Relaxed point defects in ZnGeCs2Se4 (C2)

Each is one defect in a periodic cell, named by the atoms that it adds and removes. Nearby atoms may have rearranged, and its site needn't be the most stable one. Unless it was free, the lattice is the bulk crystal's, which may come from another functional.

One Se vacancy (Cs12Ge6Se23Zn6, charge +2), relaxed in r2SCAN:
47
Lattice="0 -12.6416 0 1.1053 -6.3208 -11.4099 11.5799 -6.3208 -0.0251" pbc="T T T"
Zn 1.199 -18.882 -11.38
Cs 1.216 -14.307 -11.404
Zn 5.024 -12.585 -11.382
Se 7.047 -17.573 -10.553
Se 3.206 -11.211 -10.369
Se 10.783 -11.312 -10.333
Se 9.341 -20.234 -9.378
Se 5.565 -13.863 -9.328
Se 1.684 -7.627 -9.253
Ge 11.251 -12.996 -8.914
Cs 3.898 -17.064 -8.691
Ge 7.572 -18.842 -8.628
Cs 11.499 -17.309 -8.561
Cs 7.42 -10.745 -8.566
Ge 3.766 -12.568 -8.511
Se 5.764 -7.515 -7.856
Se 9.613 -14.134 -7.788
Se 2.007 -13.958 -7.716
Se 8.09 -17.492 -6.746
Se 4.329 -11.304 -6.594
Zn 6.247 -18.873 -5.793
Zn 9.844 -13.06 -5.67
Zn 2.448 -12.63 -5.668
Cs 10.082 -20.531 -5.641
Cs 6.032 -14.447 -5.615
Cs 2.695 -8.208 -5.574
Se 8.486 -11.293 -4.863
Se 4.354 -4.984 -4.783
Se 0.628 -11.236 -4.708
Se 6.792 -7.584 -3.794
Se 10.875 -13.875 -3.705
Se 2.941 -13.897 -3.596
Cs 8.914 -17.119 -2.994
Ge 9.089 -12.496 -2.864
Cs 5.128 -10.866 -2.877
Ge 5.062 -6.233 -2.893
Ge 1.215 -12.502 -2.803
Cs 1.342 -4.428 -2.61
Se 7.335 -13.874 -2.129
Se 3.381 -7.617 -1.978
Se 11.013 -7.5 -1.969
Se 9.638 -11.213 -0.98
Se 5.721 -4.919 -1.036
Se 1.864 -11.21 -0.903
Cs 7.521 -8.122 -0.237
Cs 4.056 -14.363 -0.099
Zn 7.799 -12.617 -0.034

One Se vacancy (Cs12Ge6Se23Zn6, charge -2), relaxed in r2SCAN:
47
Lattice="0 -12.6416 0 1.1053 -6.3208 -11.4099 11.5799 -6.3208 -0.0251" pbc="T T T"
Zn 9.006 -18.831 -11.404
Zn 4.995 -12.797 -11.408
Zn 1.121 -6.302 -11.357
Cs 9.078 -14.418 -11.318
Se 7.002 -17.551 -10.462
Se 10.908 -11.238 -10.5
Se 3.203 -11.403 -10.418
Se 1.741 -7.585 -9.4
Se 9.283 -20.272 -9.31
Se 5.513 -14.059 -9.334
Cs 7.578 -10.91 -8.861
Cs 3.718 -17.231 -8.744
Ge 7.546 -18.871 -8.586
Ge 3.726 -12.723 -8.549
Cs 11.569 -17.148 -8.389
Ge 11.708 -12.291 -8.345
Se 1.94 -14.091 -7.776
Se 9.898 -13.937 -7.832
Se 5.745 -7.575 -7.81
Se 8.089 -17.579 -6.658
Se 4.211 -11.372 -6.677
Cs 2.218 -8.075 -5.75
Cs 9.99 -20.718 -5.694
Cs 6.324 -14.379 -5.655
Zn 2.411 -12.768 -5.727
Zn 9.723 -12.825 -5.735
Zn 6.249 -6.322 -5.747
Se 8.114 -11.146 -5.496
Se 0.588 -11.382 -4.773
Se 4.361 -5.028 -4.76
Se 10.829 -13.64 -3.777
Se 2.957 -14.025 -3.665
Se 6.86 -7.576 -3.689
Cs 5.247 -10.883 -3.048
Ge 1.221 -12.621 -2.856
Ge 9.027 -11.989 -2.852
Ge 5.043 -6.312 -2.885
Cs 9.013 -16.967 -2.76
Cs 1.191 -4.497 -2.477
Se 3.337 -7.724 -2.07
Se 11.009 -7.586 -2.082
Se 7.326 -13.745 -2.033
Se 1.877 -11.284 -1.036
Se 5.661 -5.039 -0.998
Se 9.847 -11.165 -0.326
Cs 11.4 -14.361 -0.09
Cs 4.062 -14.335 -0.08

One Se vacancy (Cs12Ge6Se23Zn6, charge -1, atomic moments summing to 0.6 μB), relaxed in r2SCAN:
47
Lattice="0 -12.6416 0 1.1053 -6.3208 -11.4099 11.5799 -6.3208 -0.0251" pbc="T T T"
Cs 4.975 -20.68 -11.399
Zn 1.103 -18.933 -11.361
Cs 8.979 -14.326 -11.374
Se 6.993 -17.562 -10.461
Se 10.89 -11.23 -10.489
Se 3.132 -11.379 -10.438
Se 1.706 -7.582 -9.4
Se 9.349 -20.215 -9.341
Se 5.515 -13.994 -9.348
Cs 3.736 -17.217 -8.714
Cs 7.639 -10.89 -8.671
Ge 7.579 -18.859 -8.576
Cs 11.495 -17.121 -8.579
Ge 3.727 -12.666 -8.555
Ge 11.699 -12.271 -8.346
Se 9.835 -13.908 -7.874
Se 1.958 -14.033 -7.756
Se 5.833 -7.612 -7.785
Se 8.117 -17.563 -6.658
Se 4.285 -11.343 -6.678
Cs 2.351 -8.12 -5.81
Cs 10.077 -20.631 -5.694
Zn 9.81 -12.971 -5.732
Zn 2.435 -12.697 -5.72
Zn 6.295 -6.324 -5.728
Cs 6.245 -14.422 -5.649
Se 8.349 -11.187 -5.117
Se 0.608 -11.321 -4.779
Se 4.377 -5.041 -4.79
Se 10.869 -13.808 -3.754
Se 2.985 -13.956 -3.657
Se 6.862 -7.579 -3.663
Ge 1.226 -12.575 -2.862
Ge 9.026 -12.327 -2.866
Cs 5.167 -10.868 -2.921
Ge 5.044 -6.288 -2.882
Cs 9.008 -17.047 -2.746
Cs 1.258 -4.496 -2.589
Se 3.323 -7.687 -2.076
Se 11.037 -7.58 -2.09
Se 7.241 -13.851 -2.043
Se 1.845 -11.247 -1.02
Se 5.622 -4.979 -0.999
Se 9.652 -11.143 -0.706
Cs 11.456 -14.383 -0.064
Zn 7.785 -12.567 -0.02
Zn 3.86 -6.422 -0.008

One Cs vacancy (Cs11Ge6Se24Zn6, charge -1), relaxed in r2SCAN:
47
Lattice="0 -12.6416 0 1.1053 -6.3208 -11.4099 11.5799 -6.3208 -0.0251" pbc="T T T"
Cs 8.766 -14.348 -11.418
Zn 5.017 -12.609 -11.387
Se 6.932 -17.549 -10.469
Se 10.867 -11.331 -10.461
Se 3.299 -11.136 -10.377
Se 9.247 -20.251 -9.44
Se 1.615 -7.686 -9.356
Se 5.533 -13.891 -9.322
Cs 11.469 -17.293 -8.84
Cs 3.52 -17.025 -8.822
Ge 7.535 -18.859 -8.59
Ge 11.429 -12.643 -8.588
Cs 7.58 -10.814 -8.562
Ge 3.786 -12.509 -8.52
Se 9.67 -14.006 -7.792
Se 1.988 -13.847 -7.786
Se 5.742 -7.532 -7.782
Se 8.213 -17.617 -6.693
Se 12.014 -11.321 -6.709
Se 4.387 -11.286 -6.576
Zn 10.163 -12.67 -5.756
Cs 10.243 -20.693 -5.742
Zn 6.342 -18.926 -5.72
Cs 6.359 -14.449 -5.727
Zn 2.519 -12.672 -5.69
Cs 2.477 -8.05 -5.71
Se 8.313 -11.264 -4.856
Se 0.685 -11.304 -4.72
Se 4.492 -4.957 -4.734
Se 2.986 -14.035 -3.668
Se 10.68 -13.867 -3.671
Se 6.929 -7.558 -3.669
Ge 1.256 -12.642 -2.851
Ge 8.899 -12.512 -2.924
Cs 5.082 -10.813 -2.887
Ge 5.155 -6.224 -2.848
Cs 9.146 -17.03 -2.627
Cs 1.199 -4.654 -2.612
Se 7.131 -13.872 -2.127
Se 11.05 -7.663 -2.093
Se 3.414 -7.585 -2.012
Se 9.404 -11.16 -1.059
Se 1.84 -11.356 -0.967
Se 5.766 -4.924 -0.963
Zn 7.665 -12.608 -0.058
Cs 3.956 -14.349 -0.03
Zn 0.001 -0.064 -0.002

One Zn vacancy (Cs12Ge6Se24Zn5, charge -2), relaxed in r2SCAN:
47
Lattice="0 -12.6416 0 1.1053 -6.3208 -11.4099 11.5799 -6.3208 -0.0251" pbc="T T T"
Cs 4.48 -20.605 -11.362
Zn 4.98 -12.659 -11.416
Se 7.009 -17.552 -10.498
Se 3.097 -11.344 -10.454
Se 10.792 -11.104 -10.306
Se 9.318 -20.222 -9.357
Se 5.475 -13.978 -9.376
Se 1.571 -7.727 -9.188
Cs 3.486 -17.228 -8.835
Ge 7.567 -18.834 -8.589
Ge 3.727 -12.612 -8.557
Ge 11.472 -12.557 -8.639
Cs 7.572 -10.829 -8.602
Cs 11.449 -17.139 -8.439
Se 9.61 -13.871 -7.809
Se 5.777 -7.529 -7.8
Se 1.973 -13.966 -7.747
Se 8.186 -17.59 -6.67
Se 4.341 -11.309 -6.681
Se 12.055 -11.312 -6.63
Cs 10.263 -20.717 -5.793
Zn 10.197 -12.655 -5.768
Zn 6.341 -18.939 -5.719
Cs 6.366 -14.414 -5.723
Zn 2.494 -12.665 -5.668
Cs 2.447 -8.076 -5.654
Se 0.652 -11.299 -4.8
Se 4.514 -4.93 -4.754
Se 8.366 -11.29 -4.743
Se 10.697 -13.987 -3.703
Se 6.891 -7.557 -3.652
Se 3.072 -13.882 -3.628
Cs 1.224 -4.494 -3.003
Ge 8.967 -12.611 -2.875
Cs 5.1 -10.825 -2.852
Ge 1.218 -12.553 -2.793
Ge 5.122 -6.199 -2.848
Cs 9.179 -17.233 -2.609
Se 11.101 -7.709 -2.266
Se 7.195 -13.952 -2.072
Se 3.348 -7.561 -2.091
Se 1.91 -11.106 -1.126
Se 9.616 -11.361 -0.971
Se 5.702 -4.934 -0.933
Cs 8.233 -7.975 -0.076
Zn 7.712 -12.656 -0.023
Cs 0.011 -8.136 -0.004

One Zn vacancy (Cs12Ge6Se24Zn5, charge -1, atomic moments summing to 0.6 μB), relaxed in r2SCAN:
47
Lattice="0 -12.6416 0 1.1053 -6.3208 -11.4099 11.5799 -6.3208 -0.0251" pbc="T T T"
Cs 4.547 -20.587 -11.314
Zn 5.016 -12.65 -11.339
Se 11.462 -23.897 -10.542
Se 6.97 -17.58 -10.511
Se 3.185 -11.292 -10.352
Se 9.33 -20.231 -9.456
Se 5.505 -13.957 -9.294
Se 1.798 -7.874 -9.001
Cs 3.592 -17.184 -8.674
Ge 7.568 -18.875 -8.619
Ge 11.722 -12.654 -8.636
Cs 7.532 -10.795 -8.65
Ge 3.764 -12.585 -8.457
Cs 11.417 -17.128 -8.426
Se 9.675 -13.73 -7.996
Se 5.805 -7.572 -7.798
Se 1.994 -13.923 -7.655
Se 8.171 -17.608 -6.708
Se 12.104 -11.29 -6.686
Se 4.374 -11.302 -6.561
Cs 10.205 -20.743 -5.942
Zn 10.199 -12.6 -5.856
Cs 6.38 -14.434 -5.722
Zn 6.345 -6.328 -5.719
Zn 2.488 -12.604 -5.582
Cs 2.513 -8.098 -5.512
Se 8.336 -11.277 -4.857
Se 0.603 -11.269 -4.744
Se 4.536 -4.954 -4.711
Se 10.672 -13.946 -3.796
Se 6.854 -7.619 -3.663
Se 2.997 -13.756 -3.452
Ge 8.932 -12.579 -2.971
Cs 1.251 -4.486 -3.023
Cs 9.077 -17.196 -2.77
Ge 0.966 -12.651 -2.804
Cs 5.115 -10.805 -2.784
Ge 5.129 -6.247 -2.816
Se 10.869 -7.848 -2.459
Se 7.17 -13.929 -2.147
Se 3.34 -7.572 -1.99
Se 9.539 -11.306 -1.067
Se 1.227 -11.265 -0.89
Se 5.752 -4.975 -0.915
Zn 7.679 -12.641 -0.097
Cs 8.151 -7.966 -0.13
Cs 0.019 -7.874 -0.005

One Ge vacancy (Cs12Ge5Se24Zn6, charge -4), relaxed in r2SCAN:
47
Lattice="0 -12.6416 0 1.1053 -6.3208 -11.4099 11.5799 -6.3208 -0.0251" pbc="T T T"
Cs 4.846 -20.713 -11.319
Zn 12.56 -12.544 -11.181
Cs 9.305 -14.217 -11.102
Se 10.854 -23.591 -10.938
Se 3.118 -11.399 -10.512
Se 6.978 -17.595 -10.395
Se 1.793 -7.82 -9.647
Se 9.407 -20.198 -9.4
Se 5.37 -14.106 -9.384
Cs 3.036 -17.259 -8.569
Cs 11.435 -16.986 -8.59
Ge 3.698 -12.631 -8.589
Cs 8.214 -10.959 -8.585
Ge 7.606 -18.933 -8.546
Se 1.855 -13.845 -7.753
Se 5.889 -7.722 -7.763
Se 9.515 -14.13 -7.518
Se 4.358 -11.311 -6.738
Se 8.215 -17.725 -6.613
Se 12.067 -10.971 -6.175
Zn 10.346 -12.552 -6.003
Cs 2.047 -7.895 -6.046
Cs 6.484 -14.405 -5.817
Zn 2.496 -12.6 -5.699
Zn 6.379 -6.454 -5.695
Cs 10.206 -20.715 -5.641
Se 8.242 -11.242 -4.772
Se 4.569 -5.031 -4.76
Se 0.72 -11.193 -4.716
Se 3.043 -13.875 -3.655
Se 10.7 -13.883 -3.609
Se 6.898 -7.677 -3.592
Cs 8.936 -17.108 -2.928
Ge 8.939 -12.516 -2.945
Cs 5.09 -10.832 -2.883
Ge 5.112 -6.32 -2.856
Ge 1.273 -12.511 -2.789
Cs 1.259 -4.471 -2.76
Se 3.301 -7.659 -2.15
Se 11.066 -7.53 -2.169
Se 7.14 -13.849 -2.089
Se 1.973 -11.249 -0.953
Se 9.501 -11.216 -1.005
Se 5.663 -5.065 -0.929
Cs 0.015 -8.069 -0.101
Zn 7.701 -12.599 -0.032
Zn 3.827 -6.475 -0.028

One Ge vacancy (Cs12Ge5Se24Zn6, charge -3, atomic moments summing to 0.6 μB), relaxed in r2SCAN:
47
Lattice="0 -12.6416 0 1.1053 -6.3208 -11.4099 11.5799 -6.3208 -0.0251" pbc="T T T"
Cs 4.694 -20.758 -11.232
Cs 9.185 -14.217 -11.235
Zn 12.421 -12.466 -11.25
Se 10.748 -23.496 -11
Se 6.94 -17.598 -10.455
Se 3.118 -11.359 -10.454
Se 9.33 -20.248 -9.471
Se 1.276 -7.752 -9.474
Se 5.385 -14.08 -9.375
Ge 7.583 -18.921 -8.607
Cs 3.048 -17.251 -8.556
Cs 11.423 -17.213 -8.614
Cs 8.196 -10.959 -8.591
Ge 3.703 -12.627 -8.539
Se 5.841 -7.659 -7.771
Se 10.047 -14.05 -7.691
Se 1.904 -13.892 -7.691
Se 8.224 -17.696 -6.682
Se 4.407 -11.345 -6.688
Se 0.597 -4.56 -6.063
Cs 6.692 -14.44 -5.927
Zn 10.476 -12.473 -5.916
Cs 2.165 -7.882 -5.909
Zn 6.375 -6.399 -5.711
Cs 10.197 -20.718 -5.595
Zn 2.538 -12.639 -5.64
Se 8.292 -11.315 -4.89
Se 4.621 -4.949 -4.746
Se 0.778 -11.206 -4.633
Se 10.663 -13.942 -3.692
Se 3.072 -13.895 -3.575
Se 6.882 -7.655 -3.611
Cs 8.895 -17.121 -2.966
Ge 8.914 -12.561 -3
Cs 5.08 -10.834 -2.889
Ge 5.118 -6.271 -2.853
Ge 1.285 -12.562 -2.733
Cs 1.291 -4.478 -2.71
Se 7.095 -13.862 -2.171
Se 3.32 -7.636 -2.139
Se 11.082 -7.581 -2.077
Se 9.46 -11.239 -1.086
Se 5.642 -5.026 -0.911
Se 1.938 -11.348 -0.832
Cs 0.043 -8.072 -0.151
Zn 7.656 -12.629 -0.103
Zn 3.824 -6.438 -0.01

One interstitial Se atom (Cs12Ge6Se25Zn6, charge -2), relaxed in r2SCAN:
49
Lattice="0 -12.6416 0 1.1053 -6.3208 -11.4099 11.5799 -6.3208 -0.0251" pbc="T T T"
Zn 1.415 -18.708 -11.297
Se 7.008 -17.628 -10.58
Se 10.929 -23.85 -10.491
Se 3.177 -11.215 -10.454
Se 9.348 -20.242 -9.419
Se 5.619 -13.781 -9.362
Se 1.902 -7.32 -9.027
Cs 11.528 -16.986 -8.777
Ge 7.563 -18.879 -8.658
Cs 3.882 -17 -8.631
Ge 3.804 -12.477 -8.555
Ge 11.497 -12.48 -8.58
Cs 7.668 -10.797 -8.543
Se 9.705 -13.895 -7.937
Se 5.789 -7.597 -7.9
Se 2.077 -13.879 -7.793
Se 8.052 -17.525 -6.781
Se 4.369 -11.179 -6.67
Se 11.856 -11.176 -6.635
Cs 10.399 -20.496 -6.069
Zn 6.229 -18.936 -5.837
Zn 10.083 -12.693 -5.801
Zn 2.408 -12.459 -5.692
Cs 6.011 -14.39 -5.648
Cs 2.419 -8.031 -5.592
Se 0.568 -11.034 -5.101
Se 4.37 -4.953 -4.854
Se 8.158 -11.444 -4.849
Se 10.621 -14.024 -3.782
Se 6.688 -7.621 -3.812
Se 2.819 -13.773 -3.684
Cs 9.033 -17.309 -3.017
Ge 8.847 -12.697 -2.962
Cs 1.161 -4.443 -2.951
Ge 0.872 -12.393 -2.869
Ge 5.014 -6.207 -2.947
Cs 4.961 -10.865 -2.829
Se 10.265 -8.214 -2.751
Se 7.124 -14.098 -2.128
Se 3.285 -7.543 -2.048
Se 9.504 -11.458 -1.069
Se 5.687 -4.898 -1.088
Se 2.016 -10.968 -0.741
Se 11.343 -8.323 -0.634
Cs 7.742 -8.064 -0.209
Cs 3.661 -14.29 -0.147
Zn 7.678 -12.77 -0.113
Cs 0.039 -8.022 -0.031
Zn 3.899 -6.248 -0.026

One interstitial Se atom (Cs12Ge6Se25Zn6, charge -1, atomic moments summing to 0.6 μB), relaxed in r2SCAN:
49
Lattice="0 -12.6416 0 1.1053 -6.3208 -11.4099 11.5799 -6.3208 -0.0251" pbc="T T T"
Zn 1.372 -18.734 -11.15
Se 6.95 -17.559 -10.574
Se 3.154 -11.219 -10.484
Se 10.939 -11.208 -10.39
Se 9.313 -20.2 -9.49
Se 5.577 -13.811 -9.377
Se 1.909 -7.345 -8.954
Cs 11.502 -17.031 -8.765
Ge 7.532 -18.856 -8.682
Cs 3.846 -16.998 -8.566
Ge 3.766 -12.495 -8.594
Cs 7.616 -10.808 -8.581
Ge 11.5 -12.5 -8.49
Se 2.001 -13.883 -7.867
Se 9.718 -13.927 -7.872
Se 5.786 -7.599 -7.908
Se 8.069 -17.552 -6.783
Se 4.3 -11.197 -6.695
Se 11.919 -11.201 -6.563
Cs 10.235 -20.628 -6.108
Zn 10.089 -12.668 -5.775
Zn 2.421 -12.571 -5.766
Zn 6.25 -6.331 -5.831
Cs 6.133 -14.386 -5.719
Cs 2.374 -8.087 -5.525
Se 0.522 -11.222 -5.016
Se 8.189 -11.37 -4.862
Se 4.416 -4.982 -4.827
Se 2.958 -13.881 -3.768
Se 6.758 -7.633 -3.787
Se 10.616 -13.981 -3.744
Cs 8.901 -17.172 -3.039
Ge 8.83 -12.639 -2.97
Ge 1.051 -12.521 -2.984
Cs 5.007 -10.861 -2.86
Ge 5.053 -6.242 -2.928
Cs 1.175 -4.468 -2.948
Se 10.564 -7.824 -2.721
Se 7.08 -13.995 -2.133
Se 3.309 -7.575 -2.042
Se 9.463 -11.319 -1.13
Se 5.701 -4.922 -1.065
Se 1.802 -11.066 -0.954
Se 11.425 -8.323 -0.562
Cs 7.78 -7.996 -0.158
Cs 3.707 -14.309 -0.141
Cs 11.564 -14.316 -0.084
Zn 7.642 -12.644 -0.134
Zn 3.887 -6.257 -0.032

One interstitial Cs atom (Cs13Ge6Se24Zn6, charge +1), loosely relaxed in r2SCAN:
49
Lattice="0 -12.6416 0 1.1053 -6.3208 -11.4099 11.5799 -6.3208 -0.0251" pbc="T T T"
Zn 1.144 -6.504 -11.381
Se 6.8 -17.413 -10.477
Se 3.273 -11.217 -10.471
Se 11.078 -11.398 -10.206
Se 9.151 -20.175 -9.593
Se 5.48 -14.016 -9.469
Se 1.671 -7.886 -9.384
Ge 7.405 -18.857 -8.716
Cs 11.417 -17.284 -8.655
Cs 3.577 -17.224 -8.618
Ge 3.801 -12.593 -8.623
Cs 7.558 -10.938 -8.527
Ge 11.575 -12.858 -8.445
Se 1.987 -13.93 -7.875
Se 5.688 -7.624 -7.935
Se 9.694 -14.092 -7.75
Se 8.126 -17.692 -6.818
Se 4.433 -11.428 -6.672
Se 0.645 -5.324 -6.498
Cs 10.512 -20.94 -6.086
Zn 6.253 -6.402 -5.866
Cs 6.447 -14.455 -5.787
Zn 2.567 -12.785 -5.76
Cs 2.684 -8.219 -5.798
Zn 10.182 -12.787 -5.708
Se 8.503 -11.154 -4.897
Se 0.801 -11.343 -4.784
Se 4.546 -4.926 -4.832
Se 6.717 -7.786 -3.859
Se 2.953 -14.115 -3.72
Cs 9.112 -17.812 -3.648
Se 10.353 -14.109 -3.61
Cs 4.662 -10.674 -3.114
Ge 5.116 -6.278 -2.996
Ge 1.259 -12.699 -2.883
Ge 8.809 -12.424 -2.948
Cs 1.141 -4.601 -2.942
Se 6.716 -13.317 -2.29
Se 3.272 -7.485 -2.15
Se 11.052 -7.708 -2.105
Se 5.834 -5.082 -1.072
Se 1.828 -11.433 -0.962
Se 9.574 -11.324 -0.995
Cs 8.641 -15.694 -0.904
Cs 3.894 -14.416 -0.104
Zn 7.496 -12.319 -0.133
Cs 7.804 -8.116 -0.057
Cs 0.5 -8.038 -0.06
Zn 3.933 -6.317 -0.066

One interstitial Zn atom (Cs12Ge6Se24Zn7, charge +2), relaxed in r2SCAN:
49
Lattice="0 -12.6416 0 1.1053 -6.3208 -11.4099 11.5799 -6.3208 -0.0251" pbc="T T T"
Cs 4.868 -20.732 -11.387
Cs 1.161 -14.465 -11.357
Zn 5.007 -12.657 -11.372
Zn 12.51 -12.721 -11.407
Cs 8.621 -14.342 -10.939
Se 6.781 -17.561 -10.476
Se 3.157 -11.284 -10.481
Se 10.781 -11.297 -10.404
Se 9.332 -20.12 -9.648
Se 1.532 -7.654 -9.362
Se 5.477 -13.941 -9.318
Ge 7.584 -18.861 -8.65
Cs 3.723 -17.201 -8.581
Cs 11.476 -17.124 -8.567
Ge 3.732 -12.548 -8.564
Cs 7.553 -10.8 -8.593
Ge 11.461 -12.532 -8.499
Se 1.977 -13.932 -7.823
Se 5.914 -7.647 -7.777
Se 9.7 -13.779 -7.51
Se 8.266 -17.634 -6.74
Se 4.307 -11.29 -6.644
Se 0.695 -4.923 -6.644
Cs 10.432 -20.668 -6.213
Cs 6.295 -14.466 -5.78
Zn 2.448 -12.656 -5.762
Zn 6.524 -19.05 -5.748
Cs 2.605 -8.089 -5.749
Zn 10.482 -12.476 -5.597
Se 0.538 -11.336 -4.822
Se 8.617 -10.903 -4.689
Se 4.755 -5.112 -4.662
Se 2.878 -14.019 -3.737
Se 6.978 -7.825 -3.64
Se 10.776 -13.761 -3.519
Ge 1.104 -12.675 -2.989
Cs 8.958 -17.133 -2.884
Ge 8.965 -12.439 -2.875
Cs 4.867 -10.917 -2.899
Zn 8.963 -9.176 -2.872
Cs 1.46 -4.589 -2.808
Ge 5.242 -6.359 -2.73
Se 7.147 -13.749 -2.234
Se 10.926 -7.795 -2.112
Se 3.443 -7.676 -1.997
Se 1.601 -11.435 -1.054
Se 9.321 -10.908 -1.058
Se 5.817 -5.022 -0.898
Zn 7.46 -12.48 -0.146

One interstitial Zn atom (Cs12Ge6Se24Zn7, charge +1, atomic moments summing to 0.6 μB), relaxed in r2SCAN:
49
Lattice="0 -12.6416 0 1.1053 -6.3208 -11.4099 11.5799 -6.3208 -0.0251" pbc="T T T"
Zn 5.008 -12.665 -11.369
Zn 12.519 -12.732 -11.424
Cs 8.627 -14.31 -10.953
Se 6.787 -17.554 -10.466
Se 3.166 -11.274 -10.481
Se 10.808 -11.286 -10.403
Se 9.323 -20.108 -9.623
Se 1.557 -7.648 -9.37
Se 5.485 -13.932 -9.299
Ge 7.568 -18.858 -8.645
Cs 3.717 -17.203 -8.596
Cs 11.433 -17.105 -8.619
Ge 3.735 -12.538 -8.563
Ge 11.477 -12.533 -8.498
Cs 7.595 -10.781 -8.536
Se 1.969 -13.916 -7.844
Se 5.882 -7.634 -7.776
Se 9.709 -13.769 -7.528
Se 8.243 -17.63 -6.729
Se 4.31 -11.287 -6.638
Se 0.698 -4.924 -6.648
Cs 10.45 -20.632 -6.192
Zn 2.448 -12.656 -5.767
Cs 6.356 -14.428 -5.73
Cs 2.52 -8.098 -5.692
Zn 6.51 -6.426 -5.729
Zn 10.449 -12.456 -5.563
Se 0.554 -11.33 -4.828
Se 8.642 -10.797 -4.831
Se 4.733 -5.115 -4.659
Se 2.864 -14.035 -3.748
Se 10.843 -13.878 -3.616
Se 6.992 -7.805 -3.623
Ge 1.1 -12.677 -2.99
Cs 8.95 -17.103 -2.892
Ge 8.948 -12.519 -2.884
Cs 4.958 -10.934 -2.888
Zn 8.965 -9.315 -2.877
Cs 1.358 -4.599 -2.803
Ge 5.242 -6.367 -2.732
Se 7.072 -13.891 -2.111
Se 10.891 -7.75 -2.138
Se 3.441 -7.685 -1.993
Se 1.627 -11.443 -1.055
Se 9.308 -10.825 -0.943
Se 5.811 -5.035 -0.89
Zn 7.494 -12.462 -0.175
Cs 3.866 -14.427 -0.038
Cs 11.572 -14.421 -0.024

One interstitial Ge atom (Cs12Ge7Se24Zn6, charge +2), relaxed in r2SCAN:
49
Lattice="0 -12.6416 0 1.1053 -6.3208 -11.4099 11.5799 -6.3208 -0.0251" pbc="T T T"
Cs 5 -20.662 -11.365
Cs 1.341 -14.516 -11.378
Zn 4.997 -12.673 -11.374
Zn 1.129 -6.375 -11.295
Se 7.339 -17.449 -10.492
Se 3.23 -11.214 -10.458
Se 10.879 -11.29 -10.344
Se 9.506 -20.2 -9.332
Se 5.451 -13.933 -9.31
Cs 11.55 -17.196 -9.241
Se 1.656 -7.64 -9.21
Ge 7.86 -18.701 -8.598
Cs 7.436 -10.719 -8.62
Cs 3.688 -17.099 -8.52
Ge 11.48 -12.601 -8.502
Ge 3.706 -12.525 -8.538
Se 9.481 -13.873 -7.893
Se 1.879 -13.815 -7.765
Se 6.05 -7.288 -7.744
Se 4.276 -11.221 -6.65
Se 11.986 -11.368 -6.553
Se 8.329 -17.356 -6.537
Ge 10.376 -15.771 -6.211
Zn 9.986 -12.497 -5.821
Cs 10.257 -20.696 -5.658
Cs 6.069 -14.368 -5.691
Zn 2.415 -12.564 -5.702
Cs 2.629 -8.078 -5.659
Zn 6.356 -18.858 -5.605
Se 8.116 -11.362 -4.816
Se 4.523 -4.906 -4.698
Se 0.598 -11.245 -4.601
Se 10.357 -14.342 -4.082
Se 2.944 -13.903 -3.68
Se 6.865 -7.58 -3.662
Ge 8.697 -12.8 -3.046
Cs 4.983 -10.818 -2.852
Ge 5.108 -6.22 -2.809
Cs 1.38 -4.469 -2.808
Ge 1.216 -12.61 -2.741
Cs 8.902 -17.299 -2.543
Se 6.996 -14.037 -2.046
Se 3.343 -7.585 -2.043
Se 11.054 -7.664 -1.946
Se 9.773 -11.707 -1.285
Se 5.695 -4.947 -0.91
Se 1.875 -11.365 -0.836
Zn 7.842 -12.761 -0.079
Cs 7.757 -7.997 -0.124

One interstitial Ge atom (Cs12Ge7Se24Zn6, charge +1, atomic moments summing to 0.5 μB), loosely relaxed in r2SCAN:
49
Lattice="0 -12.6416 0 1.1053 -6.3208 -11.4099 11.5799 -6.3208 -0.0251" pbc="T T T"
Cs 1.199 -14.466 -11.383
Zn 12.655 -12.741 -11.379
Se 7.042 -17.66 -10.566
Se 3.15 -11.273 -10.466
Se 10.789 -11.39 -10.404
Se 9.356 -20.335 -9.43
Se 5.471 -13.929 -9.353
Se 1.609 -7.704 -9.289
Cs 11.476 -17.277 -8.813
Ge 7.621 -18.924 -8.651
Cs 3.794 -17.167 -8.606
Ge 3.714 -12.554 -8.555
Cs 7.458 -10.801 -8.61
Ge 11.505 -12.598 -8.529
Se 5.84 -7.561 -7.772
Se 1.946 -13.903 -7.748
Se 9.556 -13.807 -7.677
Se 8.226 -17.554 -6.789
Se 4.279 -11.247 -6.663
Se 12.132 -11.231 -6.704
Cs 10.223 -20.636 -5.733
Zn 6.39 -18.914 -5.728
Ge 10.172 -15.495 -5.746
Cs 6.187 -14.37 -5.706
Zn 2.431 -12.587 -5.701
Zn 10.212 -12.306 -5.723
Cs 2.64 -8.053 -5.719
Se 4.554 -4.927 -4.751
Se 8.31 -11.2 -4.737
Se 0.604 -11.231 -4.631
Se 10.837 -13.828 -3.786
Se 2.972 -13.904 -3.675
Se 6.877 -7.598 -3.692
Ge 8.925 -12.583 -2.921
Cs 5.024 -10.838 -2.858
Ge 5.123 -6.239 -2.866
Ge 1.211 -12.607 -2.779
Cs 1.358 -4.484 -2.825
Cs 8.915 -17.275 -2.646
Se 7.214 -13.99 -2.16
Se 3.35 -7.597 -2.082
Se 11.039 -7.678 -2.032
Se 9.656 -11.412 -1.025
Se 1.81 -11.354 -0.859
Se 5.697 -4.97 -0.948
Zn 7.762 -12.742 -0.078
Cs 3.883 -14.408 -0.028
Cs 7.679 -8.151 -0.049
Zn 3.861 -6.344 -0.01
